Relaxed surfaces of Na2SnS2 (Pbcn)

Miller indices refer to the conventional cell with roughly a = 18.6 Å, b = 8.1 Å, c = 7.0 Å. A slab's termination, or an adsorbate's site, needn't be the most stable one. Unless it was free, the lattice is the bulk crystal's, which may come from another functional.

A (100) slab (16 Na, 16 S and 8 Sn atoms), relaxed in r2SCAN+rVV10:
40
Lattice="6.814 0 0 0 8.1004 0 0 0 30.3419" pbc="T T F"
Sn 6.318 1 7.371
Sn 2.911 7.1 7.371
Na 2.864 2.979 7.633
Na 6.271 5.121 7.633
S 4.122 0.855 8.719
S 0.436 2.892 8.716
S 3.843 5.209 8.716
S 0.715 7.246 8.719
Na 1.696 1.084 10.51
Na 5.125 3.079 10.507
Na 1.718 5.022 10.507
Na 5.103 7.017 10.51
S 2.967 2.891 12.247
S 6.374 5.209 12.247
S 6.099 0.862 12.339
S 2.692 7.239 12.339
Na 0.563 3.031 13.498
Na 3.97 5.069 13.498
Sn 3.881 1.041 13.606
Sn 0.474 7.059 13.606
Sn 0.474 3.009 16.736
Sn 3.881 5.091 16.736
Na 3.97 1.019 16.844
Na 0.563 7.081 16.844
S 2.692 3.188 18.002
S 6.099 4.912 18.002
S 6.374 1.159 18.095
S 2.967 6.941 18.095
Na 1.718 0.972 19.835
Na 5.103 2.967 19.832
Na 1.696 5.134 19.832
Na 5.125 7.129 19.835
S 3.843 1.158 21.626
S 0.715 3.196 21.623
S 4.122 4.905 21.623
S 0.436 6.942 21.626
Na 6.271 1.071 22.709
Na 2.864 7.029 22.709
Sn 2.911 3.05 22.971
Sn 6.318 5.051 22.971
